Relaxed surfaces of CoIr (Pmma)

Miller indices refer to the conventional cell with roughly a = 4.2 Å, b = 2.6 Å, c = 4.5 Å. A slab's termination, or an adsorbate's site, needn't be the most stable one. Unless it was free, the lattice is the bulk crystal's, which may come from another functional.

A (001) slab (4 Co and 4 Ir atoms, net moment 0.4 μB), relaxed in r2SCAN:
8
Lattice="2.6961 0 0 0 4.1773 0 0 0 21.8454" pbc="T T F"
Co 0 1.044 7.319
Ir 1.348 3.133 7.855
Ir 1.348 1.044 9.51
Co 0 3.133 10.161
Co 0 1.044 11.684
Ir 1.348 3.133 12.335
Ir 1.348 1.044 13.991
Co 0 3.133 14.526
